Relaxed structures: Cmcm BaZnOS(110) on R3m InSe(0001)

2 cells of BaZnOS(110) on 6 of InSe(0001), with [1-10] along [10-10]; the film is strained by +3.8% and −1.0% in the plane and −1.0% along its normal. The learned potential PET-MAD placed the film on the substrate, for up to three pairs of terminations. DFT then relaxed up to 6 Å on each side of the interface, with the rest of the substrate held and the rest of the film rigid, and the same atoms of each slab alone.

The interface (20 Ba, 36 In, 20 O, 20 S, 36 Se and 20 Zn atoms), relaxed in r2SCAN+rVV10:
152
Lattice="0 6.9663 0 -12.066 0 0 0 0 56" pbc="T T F"
Se -12.061 0.006 6.967
Se -8.039 0.006 6.967
Se -4.017 0.006 6.967
Se -10.05 3.489 6.967
Se -6.028 3.489 6.967
Se -2.006 3.489 6.967
In -12.061 2.328 8.241
In -8.039 2.328 8.241
In -4.017 2.328 8.241
In -10.05 5.812 8.241
In -6.028 5.812 8.241
In -2.006 5.812 8.241
In -8.044 2.322 11.036
In -4.022 2.322 11.036
In 0 2.322 11.036
In -10.055 5.805 11.036
In -6.033 5.805 11.036
In -2.011 5.805 11.036
Se -8.044 0 12.306
Se -4.022 0 12.306
Se 0 0 12.306
Se -10.055 3.483 12.306
Se -6.033 3.483 12.306
Se -2.011 3.483 12.306
Se -8.044 2.322 15.411
Se -4.022 2.322 15.411
Se 0 2.322 15.411
Se -10.055 5.805 15.411
Se -6.033 5.805 15.411
Se -2.011 5.805 15.411
In -10.055 1.161 16.68
In -6.033 1.161 16.68
In -2.011 1.161 16.68
In -8.044 4.644 16.68
In -4.022 4.644 16.68
In 0 4.644 16.68
In -10.055 1.161 19.468
In -6.033 1.161 19.468
In -2.011 1.161 19.468
In -8.044 4.644 19.468
In -4.022 4.644 19.468
In 0 4.644 19.468
Se -8.044 2.322 20.739
Se -4.022 2.322 20.739
Se 0 2.322 20.739
Se -10.055 5.805 20.739
Se -6.033 5.805 20.739
Se -2.011 5.805 20.739
Se -10.055 1.161 23.843
Se -6.033 1.161 23.843
Se -2.011 1.161 23.843
Se -8.044 4.644 23.843
Se -4.022 4.644 23.843
Se 0 4.644 23.843
In -4.023 0.013 25.123
In 0.001 0.012 25.124
In -10.046 3.477 25.094
In -6.042 3.477 25.092
In -2.011 3.479 25.082
In -8.044 6.963 25.138
In -12.037 0.047 27.931
In -4.047 0.051 27.93
In -9.981 3.391 27.856
In -6.108 3.392 27.852
In -2.003 3.398 27.862
In -8.043 6.934 27.952
Se -12.021 4.609 29.033
Se -4.061 4.609 29.019
Se -10.035 1.151 29.243
Se -6.051 1.153 29.243
Se -8.042 4.587 29.182
Se -2.008 1.151 29.255
Zn -11.046 5.125 31.424
Zn -4.956 5.118 31.422
O -9.502 6.124 31.778
O -6.501 6.115 31.781
O -3.473 6.182 31.873
O -0.462 6.191 31.873
Zn -1.971 0.311 32.028
Zn -7.999 0.213 32.068
S -4.98 3.149 32.536
S -11.021 3.154 32.533
Ba -8.001 4.21 32.936
Ba -1.968 4.273 32.962
Ba -11.023 0.249 33.768
Ba -4.978 0.244 33.767
S -8 1.244 34.078
S -1.969 1.28 34.098
Zn -11.02 3.948 34.764
Zn -4.981 3.946 34.764
O -9.496 5.129 35.185
O -6.503 5.13 35.187
O -3.466 5.141 35.195
O -0.467 5.143 35.196
Zn -8 6.36 35.54
Zn -1.967 6.383 35.539
S -11.017 2.163 36.307
S -4.984 2.163 36.307
Ba -8 3.231 36.645
Ba -1.967 3.231 36.645
Ba -11.017 5.961 37.447
Ba -4.984 5.961 37.447
S -8.001 0.064 37.786
S -1.968 0.064 37.786
Zn -11.017 2.766 38.538
Zn -4.984 2.766 38.538
O -9.508 3.998 38.906
O -6.492 3.999 38.907
O -3.475 3.998 38.906
O -0.459 3.999 38.907
Zn -8 5.232 39.276
Zn -1.967 5.232 39.276
S -11.017 0.968 40.028
S -4.984 0.968 40.028
Ba -8 2.037 40.366
Ba -1.967 2.037 40.366
Ba -11.017 4.766 41.169
Ba -4.984 4.766 41.169
S -8.001 5.835 41.507
S -1.968 5.835 41.507
Zn -11.017 1.571 42.259
Zn -4.984 1.571 42.259
O -9.508 2.803 42.627
O -6.492 2.804 42.628
O -3.475 2.803 42.627
O -0.459 2.804 42.628
Zn -8 4.037 42.998
Zn -1.967 4.037 42.998
S -11.02 6.73 43.737
S -4.987 6.73 43.737
Ba -8.002 0.858 44.085
Ba -1.969 0.858 44.085
Ba -11.018 3.597 44.859
Ba -4.984 3.597 44.859
S -8.001 4.623 45.254
S -1.968 4.623 45.254
Zn -11.018 0.344 45.982
Zn -4.985 0.344 45.982
O -9.527 1.621 46.298
O -6.474 1.622 46.298
O -3.494 1.621 46.298
O -0.441 1.622 46.298
Zn -8 2.795 46.782
Zn -1.967 2.795 46.782
S -11.021 5.731 47.673
S -4.988 5.731 47.673
Ba -8.003 6.499 47.771
Ba -1.97 6.499 47.771
Ba -11.019 2.576 48.439
Ba -4.986 2.576 48.439
S -8.003 3.07 49.042
S -1.97 3.07 49.042

The strained slab of Cmcm BaZnOS(110) alone (20 Ba, 20 O, 20 S and 20 Zn atoms), relaxed in r2SCAN+rVV10:
80
Lattice="0 6.9663 0 -12.066 0 0 0 0 30.72" pbc="T T F"
Zn -11.017 5.127 6.584
Zn -4.984 5.127 6.584
O -9.494 6.127 6.92
O -6.505 6.127 6.922
O -3.461 6.127 6.92
O -0.473 6.127 6.922
Zn -8.001 0.222 7.182
Zn -1.967 0.222 7.182
S -11.017 3.133 7.601
S -4.984 3.133 7.601
Ba -8.001 4.213 8.029
Ba -1.968 4.213 8.029
Ba -11.017 0.251 8.867
Ba -4.984 0.252 8.867
S -8.001 1.254 9.193
S -1.968 1.254 9.193
Zn -11.017 3.939 9.846
Zn -4.984 3.939 9.846
O -9.5 5.126 10.273
O -6.501 5.127 10.274
O -3.467 5.126 10.273
O -0.468 5.127 10.274
Zn -8 6.356 10.633
Zn -1.967 6.356 10.633
S -11.017 2.156 11.395
S -4.984 2.156 11.395
Ba -8 3.224 11.734
Ba -1.967 3.224 11.734
Ba -11.017 5.954 12.536
Ba -4.984 5.954 12.536
S -8.001 0.057 12.875
S -1.968 0.057 12.875
Zn -11.017 2.759 13.627
Zn -4.984 2.759 13.627
O -9.508 3.99 13.995
O -6.492 3.992 13.996
O -3.475 3.99 13.995
O -0.459 3.992 13.996
Zn -8 5.225 14.365
Zn -1.967 5.225 14.365
S -11.017 0.961 15.117
S -4.984 0.961 15.117
Ba -8 2.029 15.455
Ba -1.967 2.029 15.455
Ba -11.017 4.759 16.258
Ba -4.984 4.759 16.258
S -8.001 5.828 16.596
S -1.968 5.828 16.596
Zn -11.017 1.564 17.348
Zn -4.984 1.564 17.348
O -9.508 2.796 17.716
O -6.492 2.797 17.717
O -3.475 2.796 17.716
O -0.459 2.797 17.717
Zn -8 4.03 18.086
Zn -1.967 4.03 18.086
S -11.02 6.723 18.826
S -4.987 6.723 18.826
Ba -8.002 0.851 19.174
Ba -1.969 0.851 19.174
Ba -11.018 3.59 19.948
Ba -4.985 3.59 19.948
S -8.001 4.616 20.342
S -1.968 4.616 20.342
Zn -11.018 0.337 21.071
Zn -4.985 0.337 21.071
O -9.527 1.614 21.387
O -6.474 1.615 21.387
O -3.494 1.614 21.387
O -0.441 1.615 21.387
Zn -8 2.788 21.871
Zn -1.967 2.788 21.871
S -11.021 5.724 22.762
S -4.988 5.724 22.762
Ba -8.003 6.492 22.86
Ba -1.97 6.492 22.86
Ba -11.019 2.569 23.528
Ba -4.986 2.569 23.528
S -8.003 3.063 24.13
S -1.97 3.063 24.13

The interface (20 Ba, 36 In, 20 O, 20 S, 36 Se and 20 Zn atoms), relaxed in r2SCAN+rVV10:
152
Lattice="0 6.9663 0 -12.066 0 0 0 0 56" pbc="T T F"
Se -12.061 0.006 6.817
Se -8.039 0.006 6.817
Se -4.017 0.006 6.817
Se -10.05 3.489 6.817
Se -6.028 3.489 6.817
Se -2.006 3.489 6.817
In -12.061 2.328 8.09
In -8.039 2.328 8.09
In -4.017 2.328 8.09
In -10.05 5.812 8.09
In -6.028 5.812 8.09
In -2.006 5.812 8.09
In -8.044 2.322 10.886
In -4.022 2.322 10.886
In 0 2.322 10.886
In -10.055 5.805 10.886
In -6.033 5.805 10.886
In -2.011 5.805 10.886
Se -8.044 0 12.156
Se -4.022 0 12.156
Se 0 0 12.156
Se -10.055 3.483 12.156
Se -6.033 3.483 12.156
Se -2.011 3.483 12.156
Se -8.044 2.322 15.261
Se -4.022 2.322 15.261
Se 0 2.322 15.261
Se -10.055 5.805 15.261
Se -6.033 5.805 15.261
Se -2.011 5.805 15.261
In -10.055 1.161 16.53
In -6.033 1.161 16.53
In -2.011 1.161 16.53
In -8.044 4.644 16.53
In -4.022 4.644 16.53
In 0 4.644 16.53
In -10.055 1.161 19.318
In -6.033 1.161 19.318
In -2.011 1.161 19.318
In -8.044 4.644 19.318
In -4.022 4.644 19.318
In 0 4.644 19.318
Se -8.044 2.322 20.589
Se -4.022 2.322 20.589
Se 0 2.322 20.589
Se -10.055 5.805 20.589
Se -6.033 5.805 20.589
Se -2.011 5.805 20.589
Se -10.055 1.161 23.693
Se -6.033 1.161 23.693
Se -2.011 1.161 23.693
Se -8.044 4.644 23.693
Se -4.022 4.644 23.693
Se 0 4.644 23.693
In -12.064 0.002 24.947
In -6.035 3.475 24.939
In -2.008 3.482 24.949
In -8.047 0 24.965
In -10.055 3.495 24.959
In -4.02 6.964 24.995
In -12.042 0.027 27.729
In -10.053 3.531 27.742
In -6.047 3.485 27.7
In -1.982 3.499 27.721
In -4.001 6.914 27.826
In -8.078 6.957 27.765
Se -10.062 1.231 29.035
Se -6.044 1.16 29.006
Se -1.979 1.186 29.026
Se -4.029 4.55 29.011
Se -8.012 4.634 29.035
Se -0.006 4.685 29.034
S -9.668 6.087 31.715
S -3.627 6.379 31.703
Ba -6.658 6.797 32.236
Ba -0.597 6.829 32.203
Ba -3.621 2.878 32.828
Ba -9.656 2.961 32.845
S -6.622 3.665 32.995
S -0.624 3.673 32.997
Zn -9.668 6.596 33.926
Zn -3.629 6.602 33.956
O -11.2 0.8 34.345
O -8.147 0.817 34.346
O -5.175 0.783 34.406
O -2.103 0.811 34.396
Zn -6.646 2.082 34.678
Zn -0.614 2.088 34.678
S -9.659 4.761 35.429
S -3.625 4.75 35.419
Ba -6.639 5.807 35.801
Ba -0.614 5.811 35.792
Ba -9.662 1.587 36.566
Ba -3.628 1.596 36.579
S -6.652 2.679 36.925
S -0.602 2.68 36.926
Zn -9.66 5.377 37.666
Zn -3.627 5.377 37.666
O -11.168 6.61 38.035
O -8.151 6.608 38.034
O -5.135 6.61 38.035
O -2.118 6.608 38.034
Zn -6.643 0.877 38.404
Zn -0.61 0.877 38.404
S -9.66 3.579 39.156
S -3.627 3.579 39.156
Ba -6.643 4.647 39.494
Ba -0.61 4.647 39.494
Ba -9.66 0.411 40.297
Ba -3.627 0.411 40.297
S -6.644 1.48 40.635
S -0.611 1.48 40.635
Zn -9.66 4.182 41.387
Zn -3.627 4.182 41.387
O -11.168 5.415 41.756
O -8.151 5.413 41.755
O -5.135 5.415 41.756
O -2.118 5.413 41.755
Zn -6.643 6.648 42.126
Zn -0.61 6.648 42.126
S -9.66 2.384 42.877
S -3.627 2.384 42.877
Ba -6.643 3.452 43.215
Ba -0.61 3.452 43.215
Ba -9.66 6.182 44.018
Ba -3.627 6.182 44.018
S -6.644 0.285 44.357
S -0.611 0.285 44.357
Zn -9.66 3.042 45.122
Zn -3.627 3.042 45.122
O -11.16 4.278 45.473
O -8.157 4.276 45.472
O -5.127 4.278 45.473
O -2.124 4.276 45.472
Zn -6.643 5.471 45.908
Zn -0.61 5.471 45.908
S -9.663 1.184 46.556
S -3.63 1.184 46.556
Ba -6.645 2.192 46.883
Ba -0.612 2.192 46.883
Ba -9.661 5.195 47.721
Ba -3.628 5.195 47.721
S -6.645 6.274 48.143
S -0.612 6.274 48.143
Zn -9.66 2.211 48.578
Zn -3.627 2.211 48.578
O -11.149 3.288 48.82
O -8.168 3.283 48.818
O -5.116 3.288 48.82
O -2.135 3.283 48.818
Zn -6.644 4.279 49.166
Zn -0.611 4.279 49.166

The strained slab of Cmcm BaZnOS(110) alone (20 Ba, 20 O, 20 S and 20 Zn atoms), relaxed in r2SCAN+rVV10:
80
Lattice="0 6.9663 0 -12.066 0 0 0 0 30.72" pbc="T T F"
S -9.655 6.325 6.6
S -3.622 6.325 6.6
Ba -6.638 6.81 7.195
Ba -0.605 6.81 7.195
Ba -9.655 2.909 7.846
Ba -3.622 2.909 7.846
S -6.638 3.679 7.967
S -0.605 3.679 7.967
Zn -9.655 6.606 8.855
Zn -3.622 6.606 8.855
O -11.186 0.808 9.332
O -8.127 0.812 9.332
O -5.153 0.808 9.332
O -2.094 0.812 9.332
Zn -6.639 2.086 9.646
Zn -0.606 2.086 9.646
S -9.655 4.774 10.377
S -3.622 4.774 10.377
Ba -6.638 5.807 10.767
Ba -0.605 5.807 10.767
Ba -9.654 1.576 11.539
Ba -3.621 1.576 11.539
S -6.637 2.674 11.891
S -0.604 2.674 11.891
Zn -9.653 5.369 12.631
Zn -3.62 5.369 12.631
O -11.161 6.602 13
O -8.144 6.601 12.999
O -5.128 6.602 13
O -2.111 6.601 12.999
Zn -6.636 0.869 13.369
Zn -0.604 0.869 13.369
S -9.653 3.572 14.12
S -3.62 3.572 14.12
Ba -6.637 4.64 14.459
Ba -0.604 4.64 14.459
Ba -9.653 0.403 15.261
Ba -3.62 0.403 15.261
S -6.637 1.472 15.6
S -0.604 1.472 15.6
Zn -9.653 4.174 16.352
Zn -3.62 4.174 16.352
O -11.161 5.407 16.721
O -8.144 5.406 16.72
O -5.128 5.407 16.721
O -2.111 5.406 16.72
Zn -6.636 6.641 17.09
Zn -0.604 6.641 17.09
S -9.653 2.377 17.842
S -3.62 2.377 17.842
Ba -6.637 3.445 18.18
Ba -0.604 3.445 18.18
Ba -9.653 6.175 18.983
Ba -3.62 6.175 18.983
S -6.637 0.277 19.321
S -0.604 0.277 19.321
Zn -9.653 3.034 20.087
Zn -3.62 3.034 20.087
O -11.153 4.271 20.438
O -8.151 4.268 20.437
O -5.121 4.271 20.438
O -2.118 4.268 20.437
Zn -6.636 5.463 20.873
Zn -0.603 5.463 20.873
S -9.656 1.177 21.52
S -3.623 1.177 21.52
Ba -6.638 2.184 21.848
Ba -0.605 2.184 21.848
Ba -9.654 5.188 22.686
Ba -3.621 5.188 22.686
S -6.638 6.267 23.108
S -0.605 6.267 23.108
Zn -9.653 2.203 23.543
Zn -3.62 2.203 23.543
O -11.143 3.28 23.784
O -8.161 3.275 23.782
O -5.109 3.28 23.784
O -2.128 3.275 23.782
Zn -6.637 4.272 24.131
Zn -0.604 4.272 24.131

The interface (20 Ba, 36 In, 20 O, 20 S, 36 Se and 20 Zn atoms), relaxed in r2SCAN+rVV10:
152
Lattice="0 6.9663 0 -12.066 0 0 0 0 56" pbc="T T F"
Se -12.061 0.006 6.701
Se -8.039 0.006 6.701
Se -4.017 0.006 6.701
Se -10.05 3.489 6.701
Se -6.028 3.489 6.701
Se -2.006 3.489 6.701
In -12.061 2.328 7.974
In -8.039 2.328 7.974
In -4.017 2.328 7.974
In -10.05 5.812 7.974
In -6.028 5.812 7.974
In -2.006 5.812 7.974
In -8.044 2.322 10.77
In -4.022 2.322 10.77
In 0 2.322 10.77
In -10.055 5.805 10.77
In -6.033 5.805 10.77
In -2.011 5.805 10.77
Se -8.044 0 12.04
Se -4.022 0 12.04
Se 0 0 12.04
Se -10.055 3.483 12.04
Se -6.033 3.483 12.04
Se -2.011 3.483 12.04
Se -8.044 2.322 15.145
Se -4.022 2.322 15.145
Se 0 2.322 15.145
Se -10.055 5.805 15.145
Se -6.033 5.805 15.145
Se -2.011 5.805 15.145
In -10.055 1.161 16.414
In -6.033 1.161 16.414
In -2.011 1.161 16.414
In -8.044 4.644 16.414
In -4.022 4.644 16.414
In 0 4.644 16.414
In -10.055 1.161 19.202
In -6.033 1.161 19.202
In -2.011 1.161 19.202
In -8.044 4.644 19.202
In -4.022 4.644 19.202
In 0 4.644 19.202
Se -8.044 2.322 20.473
Se -4.022 2.322 20.473
Se 0 2.322 20.473
Se -10.055 5.805 20.473
Se -6.033 5.805 20.473
Se -2.011 5.805 20.473
Se -10.055 1.161 23.577
Se -6.033 1.161 23.577
Se -2.011 1.161 23.577
Se -8.044 4.644 23.577
Se -4.022 4.644 23.577
Se 0 4.644 23.577
In -8.05 0.005 24.831
In -4.015 0.002 24.833
In -6.033 3.488 24.821
In 0 6.96 24.835
In -10.052 3.484 24.864
In -2.013 3.483 24.878
In -6.035 3.573 27.585
In -8.076 6.899 27.606
In -3.97 6.909 27.613
In -0.007 6.961 27.618
In -10.02 3.485 27.674
In -2.031 3.465 27.703
Se -6.029 1.168 28.751
Se -10.059 1.136 28.909
Se -1.998 1.127 28.95
Se -12.055 4.638 28.932
Se -8.022 4.648 28.964
Se -4.043 4.644 28.962
Ba -11.871 2.306 31.822
Ba -5.829 2.359 31.896
S -8.869 3.369 31.904
S -2.798 3.38 31.898
Zn -11.866 6.253 33.173
Zn -5.831 6.279 33.179
O -10.442 0.502 33.293
O -7.258 0.523 33.3
O -4.405 0.526 33.292
O -1.224 0.506 33.285
Zn -8.859 1.67 33.405
Zn -2.805 1.677 33.4
S -11.866 4.326 34.255
S -5.831 4.357 34.273
Ba -8.853 5.475 34.425
Ba -2.811 5.479 34.425
Ba -11.864 1.34 35.551
Ba -5.832 1.341 35.565
S -8.848 2.346 35.722
S -2.815 2.345 35.72
Zn -11.865 5.08 36.498
Zn -5.832 5.086 36.511
O -10.36 6.29 36.86
O -7.335 6.295 36.871
O -4.328 6.295 36.87
O -1.304 6.29 36.859
Zn -8.848 0.572 37.22
Zn -2.815 0.572 37.22
S -11.865 3.274 37.971
S -5.832 3.274 37.971
Ba -8.848 4.342 38.31
Ba -2.815 4.342 38.31
Ba -11.864 0.106 39.112
Ba -5.832 0.106 39.112
S -8.848 1.174 39.451
S -2.815 1.174 39.451
Zn -11.865 3.877 40.203
Zn -5.832 3.877 40.203
O -10.356 5.108 40.571
O -7.34 5.11 40.572
O -4.323 5.108 40.571
O -1.306 5.11 40.572
Zn -8.848 6.343 40.941
Zn -2.815 6.343 40.941
S -11.865 2.079 41.693
S -5.832 2.079 41.693
Ba -8.848 3.147 42.031
Ba -2.815 3.147 42.031
Ba -11.864 5.877 42.833
Ba -5.832 5.877 42.833
S -8.848 6.946 43.172
S -2.815 6.946 43.172
Zn -11.865 2.682 43.924
Zn -5.832 2.682 43.924
O -10.356 3.913 44.292
O -7.34 3.915 44.293
O -4.323 3.913 44.292
O -1.306 3.915 44.293
Zn -8.847 5.13 44.631
Zn -2.814 5.13 44.631
S -11.869 0.897 45.422
S -5.836 0.897 45.422
Ba -8.85 1.895 45.573
Ba -2.817 1.895 45.573
Ba -11.865 4.723 46.743
Ba -5.832 4.723 46.743
S -8.848 5.86 46.876
S -2.815 5.86 46.876
Zn -11.865 1.531 47.747
Zn -5.832 1.531 47.747
O -10.28 2.721 47.869
O -7.421 2.717 47.875
O -4.247 2.721 47.869
O -1.388 2.717 47.875
Zn -8.847 3.926 47.943
Zn -2.814 3.926 47.943
Ba -8.847 0.891 49.282
Ba -2.814 0.891 49.282
S -11.868 6.816 49.26
S -5.835 6.816 49.26

The strained slab of Cmcm BaZnOS(110) alone (20 Ba, 20 O, 20 S and 20 Zn atoms), relaxed in r2SCAN+rVV10:
80
Lattice="0 6.9663 0 -12.066 0 0 0 0 30.72" pbc="T T F"
Ba -11.863 2.338 6.649
Ba -5.829 2.339 6.65
S -8.847 3.374 6.656
S -2.813 3.375 6.656
Zn -11.862 6.277 7.99
Zn -5.829 6.277 7.99
O -10.439 0.528 8.07
O -7.253 0.529 8.072
O -4.406 0.529 8.07
O -1.219 0.529 8.072
Zn -8.846 1.7 8.184
Zn -2.813 1.7 8.184
S -11.862 4.339 9.046
S -5.829 4.339 9.046
Ba -8.846 5.477 9.19
Ba -2.812 5.478 9.191
Ba -11.862 1.346 10.356
Ba -5.829 1.346 10.356
S -8.846 2.349 10.508
S -2.813 2.349 10.508
Zn -11.862 5.082 11.292
Zn -5.829 5.082 11.292
O -10.36 6.295 11.645
O -7.332 6.293 11.645
O -4.327 6.295 11.644
O -1.3 6.293 11.644
Zn -8.845 0.57 12.006
Zn -2.812 0.57 12.006
S -11.863 3.273 12.758
S -5.829 3.273 12.758
Ba -8.845 4.341 13.096
Ba -2.812 4.341 13.096
Ba -11.862 0.104 13.898
Ba -5.829 0.104 13.898
S -8.846 1.173 14.237
S -2.813 1.173 14.237
Zn -11.862 3.875 14.989
Zn -5.829 3.875 14.989
O -10.353 5.107 15.357
O -7.337 5.109 15.358
O -4.32 5.107 15.357
O -1.304 5.109 15.358
Zn -8.845 6.342 15.727
Zn -2.812 6.342 15.727
S -11.863 2.078 16.479
S -5.829 2.078 16.479
Ba -8.845 3.146 16.817
Ba -2.812 3.146 16.817
Ba -11.862 5.876 17.62
Ba -5.829 5.876 17.62
S -8.846 6.945 17.958
S -2.813 6.945 17.958
Zn -11.862 2.68 18.71
Zn -5.829 2.68 18.71
O -10.353 3.912 19.078
O -7.337 3.914 19.079
O -4.32 3.912 19.078
O -1.304 3.914 19.079
Zn -8.845 5.129 19.417
Zn -2.812 5.129 19.417
S -11.866 0.895 20.208
S -5.833 0.895 20.208
Ba -8.848 1.894 20.359
Ba -2.815 1.894 20.359
Ba -11.862 4.722 21.529
Ba -5.829 4.722 21.529
S -8.845 5.859 21.663
S -2.812 5.859 21.663
Zn -11.863 1.53 22.533
Zn -5.83 1.53 22.533
O -10.277 2.72 22.655
O -7.419 2.716 22.661
O -4.244 2.72 22.655
O -1.386 2.716 22.661
Zn -8.845 3.925 22.729
Zn -2.812 3.925 22.729
S -11.865 6.815 24.046
S -5.832 6.815 24.046
Ba -8.844 0.89 24.069
Ba -2.811 0.89 24.069
